Relaxed structures from a DFT study of Co(CO)3(NO) adsorbed on hydroxylated monoclinic ZrO2(-111), with 4.5 bridging OH per nm²

They can include metastable forms and reference structures, such as a clean host or a free molecule. Learned potentials proposed many of the starting structures, and made any amorphous part.

A slab (C3CoH12NO82Zr36), relaxed in r2SCAN+rVV10 with the first 45 atoms held:
135
Lattice="11.9703 0 0 -4.9808 11.1149 0 0 0 31" pbc="T T F"
H 0.136 2.003 5.001
H 6.455 5.707 5.001
H 0.808 9.414 5
H 7.439 2.711 5.131
H 1.79 6.416 5.131
H -3.862 10.115 5.135
O -0.314 2.757 5.399
O 6.005 6.461 5.4
O 0.357 10.167 5.4
O 7.946 3.331 5.665
O 2.297 7.037 5.664
O -3.355 10.739 5.665
O 10.665 0.424 6.316
O 5.014 4.129 6.315
O -0.636 7.834 6.316
O 4.149 0.677 6.63
O 8.146 0.699 6.563
Zr 9.684 2.355 6.648
O -1.501 4.382 6.631
O 2.496 4.404 6.561
Zr 4.033 6.059 6.648
O -3.155 8.109 6.562
O 4.819 8.087 6.63
Zr -1.617 9.764 6.647
Zr 3.741 2.632 7.046
Zr -1.91 6.337 7.046
Zr 4.411 10.042 7.046
Zr 6.226 0.108 7.101
Zr 0.575 3.813 7.1
Zr 6.894 7.518 7.101
O 1.75 2.014 7.175
O 8.07 5.719 7.178
O 2.42 9.424 7.178
Zr 0.501 0.4 7.405
Zr 6.821 4.106 7.405
Zr 1.17 7.811 7.405
O 5.89 2.14 7.743
O 0.24 5.845 7.743
O 6.559 9.55 7.743
O -0.659 2.231 8.026
O 5.661 5.936 8.027
O 0.011 9.641 8.027
O 8.57 3.07 8.241
O 2.919 6.775 8.241
O -2.731 10.48 8.24
O 3.798 3.013 8.988
O -1.853 6.72 8.986
O 4.466 10.422 8.99
O 6.687 0.195 9.32
O 1.035 3.899 9.316
O 7.353 7.608 9.318
O 0.242 0.316 9.545
O 6.56 4.018 9.547
O 0.912 7.726 9.546
Zr 5.563 2.03 9.846
Zr -0.088 5.735 9.842
Zr 6.23 9.442 9.846
O 4.246 0.464 10.009
O -1.404 4.168 10.01
O 4.916 7.873 10.014
Zr -0.284 2.34 10.169
Zr 6.036 6.046 10.173
Zr 0.388 9.75 10.171
Zr 8.619 3.554 10.261
Zr 2.969 7.262 10.265
Zr -2.681 10.968 10.261
O 9.742 1.724 10.417
O 4.092 5.43 10.421
O -1.559 9.137 10.42
Zr 8.426 0.159 10.591
Zr 2.775 3.864 10.583
Zr -2.877 7.572 10.581
O 1.777 1.876 10.884
O 8.097 5.58 10.877
O 2.449 9.284 10.888
O 7.303 1.992 11.117
O 1.652 5.699 11.108
O -4 9.408 11.113
O 4.539 2.881 11.44
O -1.114 6.584 11.433
O 5.212 10.294 11.447
O -0.227 2.831 12.195
O 6.091 6.538 12.202
O 0.445 10.248 12.193
O 9 3.656 12.392
O 3.354 7.362 12.403
O -2.307 11.073 12.395
O 8.098 0.049 12.698
O 2.449 3.757 12.688
O -3.206 7.46 12.682
Zr 1.527 1.782 13.022
Zr 7.854 5.482 13.014
Zr 2.198 9.19 13.026
O 6.592 3.876 13.248
O 0.937 7.589 13.235
O 0.271 0.178 13.27
Zr 7.766 2.085 13.337
Zr 2.113 5.789 13.325
Zr -3.534 9.495 13.327
Zr 4.602 3.26 13.379
Zr -1.049 6.97 13.368
Zr 5.273 10.669 13.389
O 9.838 1.512 13.818
Zr -1.347 3.55 13.784
O 4.19 5.22 13.819
Zr 4.973 7.235 13.805
O -1.465 8.925 13.79
Zr -0.68 10.951 13.785
O 5.839 1.493 13.86
O 0.191 5.203 13.861
O 6.518 8.9 13.876
O 3.321 1.766 14.118
O -2.32 5.476 14.108
O 3.994 9.17 14.125
O 6.741 6.234 14.744
O 0.39 2.574 14.754
O 1.05 9.964 14.758
O 8.675 3.177 15.025
O 2.957 6.839 15.032
O -2.637 10.549 15.034
H 0.905 3.17 15.307
H 7.242 6.843 15.297
H 1.55 10.605 15.275
H 1.914 0.202 15.427
H 8.228 3.942 15.407
H 2.487 7.588 15.418
O 7.845 0.683 16.37
O 5.367 7.904 16.584
C 8.818 0.257 16.793
N 5.354 8.994 16.962
C 11.65 0.478 17.341
O 0.63 1.105 17.314
Co 5.232 10.53 17.498
C 4.904 10.721 19.239
O 4.684 10.813 20.353

A slab (C3CoH12NO82Zr36), relaxed in r2SCAN+rVV10 with the first 45 atoms held:
135
Lattice="11.9703 0 0 -4.9808 11.1149 0 0 0 31" pbc="T T F"
H 0.136 2.003 5.001
H 6.455 5.707 5.001
H 0.808 9.414 5
H 7.439 2.711 5.131
H 1.79 6.416 5.131
H -3.862 10.115 5.135
O -0.314 2.757 5.399
O 6.005 6.461 5.4
O 0.357 10.167 5.4
O 7.946 3.331 5.665
O 2.297 7.037 5.664
O -3.355 10.739 5.665
O 10.665 0.424 6.316
O 5.014 4.129 6.315
O -0.636 7.834 6.316
O 4.149 0.677 6.63
O 8.146 0.699 6.563
Zr 9.684 2.355 6.648
O -1.501 4.382 6.631
O 2.496 4.404 6.561
Zr 4.033 6.059 6.648
O -3.155 8.109 6.562
O 4.819 8.087 6.63
Zr -1.617 9.764 6.647
Zr 3.741 2.632 7.046
Zr -1.91 6.337 7.046
Zr 4.411 10.042 7.046
Zr 6.226 0.108 7.101
Zr 0.575 3.813 7.1
Zr 6.894 7.518 7.101
O 1.75 2.014 7.175
O 8.07 5.719 7.178
O 2.42 9.424 7.178
Zr 0.501 0.4 7.405
Zr 6.821 4.106 7.405
Zr 1.17 7.811 7.405
O 5.89 2.14 7.743
O 0.24 5.845 7.743
O 6.559 9.55 7.743
O -0.659 2.231 8.026
O 5.661 5.936 8.027
O 0.011 9.641 8.027
O 8.57 3.07 8.241
O 2.919 6.775 8.241
O -2.731 10.48 8.24
O 3.797 3.012 8.988
O -1.851 6.719 8.987
O 4.467 10.424 8.991
O 6.688 0.195 9.32
O 1.036 3.9 9.317
O 7.353 7.607 9.318
O 0.241 0.316 9.545
O 6.561 4.019 9.546
O 0.913 7.726 9.546
Zr 5.563 2.03 9.844
Zr -0.087 5.736 9.844
Zr 6.227 9.444 9.851
O 4.247 0.464 10.01
O -1.404 4.169 10.009
O 4.915 7.874 10.013
Zr -0.283 2.34 10.169
Zr 6.037 6.045 10.168
Zr 0.388 9.751 10.172
Zr 8.62 3.557 10.259
Zr 2.969 7.262 10.263
Zr -2.681 10.968 10.26
O 9.743 1.727 10.422
O 4.091 5.431 10.418
O -1.557 9.137 10.419
Zr 8.431 0.156 10.592
Zr 2.774 3.864 10.585
Zr -2.875 7.57 10.581
O 1.775 1.876 10.885
O 8.099 5.581 10.878
O 2.446 9.286 10.89
O 7.304 1.993 11.112
O 1.652 5.7 11.113
O -3.995 9.406 11.106
O 4.536 2.878 11.439
O -1.107 6.588 11.439
O 5.209 10.293 11.452
O -0.225 2.844 12.196
O 6.094 6.533 12.192
O 0.443 10.246 12.2
O 8.997 3.666 12.393
O 3.346 7.366 12.396
O -2.302 11.072 12.393
O 8.098 0.05 12.7
O 2.445 3.752 12.691
O -3.202 7.458 12.682
Zr 1.528 1.778 13.022
Zr 7.846 5.487 13.015
Zr 2.197 9.193 13.029
O 0.267 0.178 13.238
O 6.584 3.886 13.238
Zr 7.758 2.088 13.318
Zr 2.119 5.791 13.329
O 0.941 7.589 13.265
Zr -3.539 9.493 13.317
Zr 4.598 3.26 13.377
Zr -1.049 6.967 13.378
Zr 5.273 10.674 13.406
O 9.829 1.533 13.808
Zr -1.348 3.553 13.777
O 4.19 5.219 13.795
Zr 4.973 7.247 13.781
O -1.465 8.926 13.797
O 6.514 8.881 13.823
Zr -0.684 10.95 13.789
O 5.84 1.496 13.862
O 0.194 5.194 13.862
O 3.321 1.761 14.119
O -2.326 5.471 14.111
O 3.994 9.169 14.122
O 0.386 2.552 14.771
O 6.716 6.263 14.763
O 1.06 9.981 14.769
O 8.604 3.153 15.032
O 3.002 6.84 15.034
O -2.668 10.547 15.027
H 0.891 3.199 15.277
H 7.23 6.894 15.278
H 1.552 10.624 15.292
H 1.855 0.184 15.418
H 8.134 3.915 15.394
H 2.548 7.593 15.429
O 5.911 10.873 15.973
C 10.51 0.465 16.793
O -1.178 4.105 17.025
O 7.045 1.384 17.2
C 10.4 3.109 17.425
C 8.135 1.482 17.526
Co 9.847 1.527 18.031
N 10.165 1.177 19.6
O 10.4 0.917 20.696

A slab (C3CoH12NO82Zr36), relaxed in r2SCAN+rVV10 with the first 45 atoms held:
135
Lattice="11.9703 0 0 -4.9808 11.1149 0 0 0 31" pbc="T T F"
H 0.136 2.003 5.001
H 6.455 5.707 5.001
H 0.808 9.414 5
H 7.439 2.711 5.131
H 1.79 6.416 5.131
H -3.862 10.115 5.135
O -0.314 2.757 5.399
O 6.005 6.461 5.4
O 0.357 10.167 5.4
O 7.946 3.331 5.665
O 2.297 7.037 5.664
O -3.355 10.739 5.665
O 10.665 0.424 6.316
O 5.014 4.129 6.315
O -0.636 7.834 6.316
O 4.149 0.677 6.63
O 8.146 0.699 6.563
Zr 9.684 2.355 6.648
O -1.501 4.382 6.631
O 2.496 4.404 6.561
Zr 4.033 6.059 6.648
O -3.155 8.109 6.562
O 4.819 8.087 6.63
Zr -1.617 9.764 6.647
Zr 3.741 2.632 7.046
Zr -1.91 6.337 7.046
Zr 4.411 10.042 7.046
Zr 6.226 0.108 7.101
Zr 0.575 3.813 7.1
Zr 6.894 7.518 7.101
O 1.75 2.014 7.175
O 8.07 5.719 7.178
O 2.42 9.424 7.178
Zr 0.501 0.4 7.405
Zr 6.821 4.106 7.405
Zr 1.17 7.811 7.405
O 5.89 2.14 7.743
O 0.24 5.845 7.743
O 6.559 9.55 7.743
O -0.659 2.231 8.026
O 5.661 5.936 8.027
O 0.011 9.641 8.027
O 8.57 3.07 8.241
O 2.919 6.775 8.241
O -2.731 10.48 8.24
O 3.79 3.014 8.986
O -1.859 6.71 8.987
O 4.468 10.428 8.983
O 6.68 0.181 9.328
O 1.04 3.898 9.321
O 7.345 7.596 9.302
O 6.565 4.024 9.535
O 0.254 0.329 9.555
O 0.911 7.72 9.553
Zr 5.552 2.032 9.844
Zr 6.227 9.438 9.833
Zr -0.08 5.732 9.852
O 4.251 0.453 10.039
O -1.407 4.175 10.016
O 4.909 7.877 10.036
Zr 6.04 6.038 10.135
Zr -0.272 2.352 10.171
Zr 0.381 9.741 10.195
Zr 8.622 3.56 10.253
Zr 2.955 7.243 10.29
Zr -2.679 10.967 10.275
O 9.746 1.73 10.43
O 4.095 5.439 10.404
O -1.57 9.13 10.402
Zr 8.417 0.161 10.571
Zr 2.803 3.877 10.613
Zr -2.881 7.566 10.57
O 1.796 1.899 10.931
O 8.085 5.581 10.89
O 2.446 9.263 10.914
O 7.306 2.009 11.1
O 1.629 5.684 11.136
O -4.014 9.387 11.086
O 4.564 2.894 11.411
O -1.116 6.617 11.443
O 5.196 10.284 11.425
O -0.212 2.871 12.184
O 6.074 6.514 12.172
O 0.412 10.144 12.248
O 8.96 3.68 12.399
O -2.321 10.997 12.391
O 3.327 7.29 12.458
O 8.088 0.065 12.661
O -3.237 7.456 12.687
O 2.664 3.888 12.755
Zr 1.474 1.771 13.04
Zr 7.821 5.481 13.033
Zr 2.166 9.169 13.056
O 0.249 0.2 13.198
Zr 7.779 2.081 13.303
O 6.561 3.88 13.318
Zr -3.523 9.503 13.302
Zr 5.238 10.738 13.34
Zr 4.666 3.059 13.425
Zr -1.109 6.958 13.387
O 0.93 7.537 13.421
Zr 1.99 5.736 13.483
O 9.83 1.55 13.739
Zr 5.091 7.481 13.668
O 5.846 1.416 13.751
Zr -1.372 3.557 13.8
O 0.065 5.175 13.753
O -1.498 8.903 13.846
O 6.491 8.968 13.787
Zr -0.708 10.875 13.904
O 3.296 1.656 14.015
O -2.389 5.479 14.14
O 3.98 9.252 14.091
O 0.347 2.583 14.726
O 6.518 6.257 14.722
O 1.085 9.945 14.74
O 3.522 6.609 14.813
O 8.662 3.109 15.027
O -2.771 10.518 15.019
H 0.894 3.217 15.235
O 4.305 4.054 15.234
H 6.147 5.533 15.243
O 2.145 4.496 15.39
H 1.778 0.134 15.478
H 8.235 3.829 15.503
H 1.468 10.29 15.551
H 3.624 6.185 15.668
C 3.167 3.887 15.878
O 4.512 0.53 16.281
C 3.934 1.412 16.796
Co 3.064 2.766 17.413
N 1.498 2.662 17.88
O 0.355 2.62 18.092
C 4.252 3.634 18.394
O 5.04 4.218 18.989

A slab (C3CoH12NO82Zr36), relaxed in r2SCAN+rVV10 with the first 45 atoms held:
135
Lattice="11.9703 0 0 -4.9808 11.1149 0 0 0 31" pbc="T T F"
H 0.136 2.003 5.001
H 6.455 5.707 5.001
H 0.808 9.414 5
H 7.439 2.711 5.131
H 1.79 6.416 5.131
H -3.862 10.115 5.135
O -0.314 2.757 5.399
O 6.005 6.461 5.4
O 0.357 10.167 5.4
O 7.946 3.331 5.665
O 2.297 7.037 5.664
O -3.355 10.739 5.665
O 10.665 0.424 6.316
O 5.014 4.129 6.315
O -0.636 7.834 6.316
O 4.149 0.677 6.63
O 8.146 0.699 6.563
Zr 9.684 2.355 6.648
O -1.501 4.382 6.631
O 2.496 4.404 6.561
Zr 4.033 6.059 6.648
O -3.155 8.109 6.562
O 4.819 8.087 6.63
Zr -1.617 9.764 6.647
Zr 3.741 2.632 7.046
Zr -1.91 6.337 7.046
Zr 4.411 10.042 7.046
Zr 6.226 0.108 7.101
Zr 0.575 3.813 7.1
Zr 6.894 7.518 7.101
O 1.75 2.014 7.175
O 8.07 5.719 7.178
O 2.42 9.424 7.178
Zr 0.501 0.4 7.405
Zr 6.821 4.106 7.405
Zr 1.17 7.811 7.405
O 5.89 2.14 7.743
O 0.24 5.845 7.743
O 6.559 9.55 7.743
O -0.659 2.231 8.026
O 5.661 5.936 8.027
O 0.011 9.641 8.027
O 8.57 3.07 8.241
O 2.919 6.775 8.241
O -2.731 10.48 8.24
O 3.797 3.013 8.988
O -1.853 6.72 8.986
O 4.466 10.422 8.99
O 6.687 0.196 9.319
O 1.035 3.9 9.316
O 7.353 7.608 9.318
O 0.242 0.316 9.545
O 6.56 4.019 9.547
O 0.912 7.726 9.546
Zr 5.563 2.03 9.845
Zr -0.088 5.735 9.842
Zr 6.229 9.443 9.846
O 4.246 0.464 10.009
O -1.404 4.168 10.009
O 4.916 7.874 10.014
Zr -0.284 2.34 10.169
Zr 6.036 6.046 10.174
Zr 0.387 9.75 10.17
Zr 8.619 3.556 10.261
Zr 2.97 7.262 10.264
Zr -2.681 10.968 10.26
O 9.742 1.725 10.418
O 4.092 5.43 10.421
O -1.559 9.137 10.419
Zr 8.426 0.159 10.59
Zr 2.775 3.864 10.584
Zr -2.877 7.572 10.581
O 1.776 1.876 10.884
O 8.095 5.581 10.878
O 2.449 9.284 10.886
O 7.303 1.993 11.116
O 1.653 5.7 11.109
O -4 9.409 11.113
O 4.537 2.879 11.44
O -1.114 6.584 11.434
O 5.212 10.296 11.447
O -0.228 2.831 12.196
O 6.09 6.538 12.204
O 0.445 10.248 12.192
O 8.999 3.659 12.391
O 3.355 7.365 12.402
O -2.308 11.073 12.394
O 8.097 0.05 12.696
O 2.447 3.756 12.689
O -3.208 7.46 12.681
Zr 1.526 1.783 13.023
Zr 7.852 5.484 13.017
Zr 2.198 9.19 13.024
O 6.591 3.877 13.246
O 0.94 7.588 13.239
O 0.271 0.18 13.275
Zr 7.765 2.087 13.332
Zr 2.116 5.79 13.325
Zr -3.534 9.495 13.325
Zr 4.601 3.26 13.379
Zr -1.047 6.969 13.369
Zr 5.272 10.672 13.389
O 9.833 1.517 13.814
Zr -1.349 3.551 13.785
O 4.189 5.218 13.811
Zr 4.974 7.238 13.807
O -1.463 8.923 13.783
Zr -0.681 10.95 13.783
O 5.84 1.492 13.863
O 0.194 5.201 13.864
O 6.515 8.903 13.871
O 3.321 1.765 14.118
O -2.32 5.477 14.109
O 3.992 9.175 14.127
O 6.732 6.237 14.745
O 0.387 2.574 14.76
O 1.046 9.958 14.757
O 8.671 3.18 15.025
O 2.976 6.842 15.032
O -2.629 10.545 15.03
H 0.904 3.183 15.297
H 7.218 6.827 15.329
H 1.549 10.599 15.271
H 1.928 0.197 15.429
H 8.226 3.946 15.406
H 2.514 7.593 15.422
O 7.804 0.746 16.285
N 8.798 0.37 16.733
O 5.482 8.02 16.7
C 5.387 9.126 16.973
C 11.731 0.465 17.306
O 0.788 0.956 17.291
Co 5.131 10.817 17.439
C 5 10.698 19.21
O 4.888 10.621 20.342
